Relaxed surfaces of RbSnBi (P63mc)

Miller indices refer to the conventional cell with roughly a = 4.6 Å, c = 13.5 Å. A slab's termination, or an adsorbate's site, needn't be the most stable one. Unless it was free, the lattice is the bulk crystal's, which may come from another functional.

A (0001) slab (4 Bi, 4 Rb and 4 Sn atoms), relaxed in r2SCAN with the first 2 atoms held:
12
Lattice="4.5646 0 0 0 7.9062 0 0 0 29.591" pbc="T T F"
Rb 0 2.635 14.796
Rb 2.282 6.588 14.796
Rb 2.282 1.209 8.303
Sn 2.282 4.002 10.587
Sn 0 7.871 10.749
Bi 2.282 1.363 12.137
Bi 0 5.232 12.107
Sn 0 0.033 17.479
Sn 2.282 3.903 17.573
Bi 2.282 6.647 18.902
Bi 0 2.553 19.044
Rb 0 5.319 21.191

A (10-10) slab (8 Bi, 8 Rb and 8 Sn atoms), relaxed in r2SCAN:
24
Lattice="4.5646 0 0 0 13.691 0 0 0 31.7123" pbc="T T F"
Bi 2.282 4.282 9.066
Rb 2.282 13.226 9.067
Sn 0 2.431 9.276
Rb 0 7.04 10.325
Bi 0 10.819 10.486
Sn 2.282 2.847 11.794
Sn 2.282 9.701 11.986
Rb 0 13.641 13.016
Bi 0 4.354 13.12
Rb 2.282 7.025 14.552
Bi 2.282 11.107 14.684
Sn 0 2.849 15.692
Sn 0 9.694 16.021
Bi 2.282 4.262 17.028
Rb 2.282 0.179 17.16
Bi 0 11.199 18.592
Rb 0 6.795 18.697
Sn 2.282 2.856 19.727
Sn 2.282 9.693 19.918
Bi 0 3.974 21.227
Rb 0 0.194 21.387
Sn 0 9.276 22.437
Rb 2.282 6.381 22.646
Bi 2.282 11.127 22.647

A (10-10) slab (8 Bi, 8 Rb and 8 Sn atoms), relaxed in r2SCAN:
24
Lattice="4.5646 0 0 0 13.691 0 0 0 31.7123" pbc="T T F"
Bi 2.282 4.313 9.057
Rb 2.282 13.229 9.063
Sn 0 2.452 9.192
Rb 0 7.047 10.346
Bi 0 10.826 10.49
Sn 2.282 2.831 11.761
Sn 2.282 9.703 11.991
Rb 0 13.636 13.026
Bi 0 4.331 13.106
Rb 2.282 7.019 14.546
Bi 2.282 11.102 14.694
Sn 0 2.832 15.686
Sn 0 9.678 16.026
Bi 2.282 4.257 17.019
Rb 2.282 0.173 17.166
Bi 0 11.177 18.606
Rb 0 6.791 18.687
Sn 2.282 2.857 19.721
Sn 2.282 9.676 19.952
Bi 0 3.981 21.222
Rb 0 0.202 21.366
Sn 0 9.297 22.521
Rb 2.282 6.384 22.649
Bi 2.282 11.158 22.655

A (0001) slab (2 Bi, 2 Rb and 2 Sn atoms), relaxed in r2SCAN with the first 3 atoms held:
6
Lattice="4.5646 0 0 -2.2823 3.9531 0 0 0 26.8639" pbc="T T F"
Rb 2.282 1.318 12.068
Sn 0 0 14.796
Bi 2.282 1.318 16.244
Sn 0 0 8.108
Bi 0 2.635 9.507
Rb 0 2.635 18.741

A (20-21) slab (12 Bi, 12 Rb and 12 Sn atoms), relaxed in r2SCAN with the first 16 atoms held:
36
Lattice="4.5646 0 0 2.2823 27.6659 0 0 0 28.6157" pbc="T T F"
Bi 4.565 10.529 11.743
Sn 2.282 2.132 11.863
Sn 2.282 8.907 12.841
Rb 2.282 26.91 12.777
Rb 4.565 19.946 13.103
Bi 4.565 3.377 13.374
Bi 4.565 24.08 13.7
Sn 2.282 15.682 13.819
Rb 4.565 12.795 14.733
Sn 2.282 22.457 14.797
Rb 2.282 5.831 15.059
Bi 4.565 16.928 15.33
Bi 2.282 9.964 15.656
Sn 4.565 1.567 15.775
Rb 4.565 26.345 16.69
Sn 4.565 8.342 16.753
Rb 4.565 26.935 8.809
Rb 2.282 20.462 9.065
Sn 4.565 2.132 9.402
Bi 2.282 3.987 9.351
Sn 4.565 17.046 9.573
Bi 2.282 24.32 9.735
Rb 2.282 13.467 10.657
Sn 4.565 22.874 10.929
Rb 4.565 6.574 10.951
Bi 2.282 17.392 11.376
Sn 4.565 21.764 17.055
Bi 2.282 2.658 17.268
Rb 2.282 18.874 17.545
Bi 2.282 23.494 17.748
Sn 4.565 15.18 17.767
Rb 2.282 12.07 18.905
Sn 2.282 7.564 18.967
Rb 4.565 4.707 19.06
Bi 2.282 15.744 19.488
Bi 4.565 9.248 19.756

A (20-21) slab (12 Bi, 12 Rb and 12 Sn atoms), relaxed in r2SCAN with the first 16 atoms held:
36
Lattice="4.5646 0 0 2.2823 27.6659 0 0 0 28.6157" pbc="T T F"
Bi 4.565 10.529 11.743
Sn 2.282 2.132 11.863
Sn 2.282 8.907 12.841
Rb 2.282 26.91 12.777
Rb 4.565 19.946 13.103
Bi 4.565 3.377 13.374
Bi 4.565 24.08 13.7
Sn 2.282 15.682 13.819
Rb 4.565 12.795 14.733
Sn 2.282 22.457 14.797
Rb 2.282 5.831 15.059
Bi 4.565 16.928 15.33
Bi 2.282 9.964 15.656
Sn 4.565 1.567 15.775
Rb 4.565 26.345 16.69
Sn 4.565 8.342 16.753
Rb 4.565 26.948 8.805
Rb 2.282 20.485 9.06
Sn 4.565 2.16 9.305
Bi 2.282 4.016 9.392
Sn 4.565 16.997 9.566
Bi 2.282 24.317 9.711
Rb 2.282 13.454 10.645
Rb 4.565 6.625 10.92
Sn 4.565 22.889 10.928
Bi 2.282 17.394 11.371
Sn 4.565 21.739 17.147
Bi 2.282 2.61 17.295
Rb 2.282 18.856 17.567
Bi 2.282 23.507 17.74
Sn 4.565 15.172 17.765
Rb 2.282 12.017 18.903
Sn 2.282 7.497 19.046
Rb 4.565 4.657 19.102
Bi 2.282 15.703 19.492
Bi 4.565 9.216 19.759
